Relaxed point defects in AsBe2N3 (Cmc21)

Each is one defect in a periodic cell, named by the atoms that it adds and removes. Nearby atoms may have rearranged, and its site needn't be the most stable one. Unless it was free, the lattice is the bulk crystal's, which may come from another functional.

One interstitial H atom (As4Be8HN12, net moment 1 μB), relaxed in r2SCAN with the lattice free:
25
Lattice="0.0104 5.0214 0.0559 -4.3085 2.4488 -4.8511 -0.0759 -4.9158 9.7621" pbc="T T T"
N -2.783 1.649 -2.961
N -4.293 4.041 -2.912
As -4.253 5.832 -2.457
Be -2.82 3.233 -2.245
N -1.477 0.801 -0.518
N -2.883 3.293 -0.51
As -0.009 1.593 0.064
Be -2.865 1.661 0.061
Be -1.535 4.186 0.155
N -2.888 1.686 1.807
N -1.524 -0.823 2.052
As -4.257 0.801 2.548
Be -1.525 0.883 2.471
Be -2.953 3.256 2.467
Be -1.606 -0.801 4.033
N -0.052 -1.666 4.218
N -2.985 -1.696 4.27
N -1.576 0.864 4.266
As -0.081 1.598 4.867
Be -2.901 1.72 5.045
H -1.561 -0.706 6.005
N -0.078 1.651 6.693
N -1.521 -0.772 7.017
Be -1.517 0.887 7.517
N -0.116 -1.531 9.642
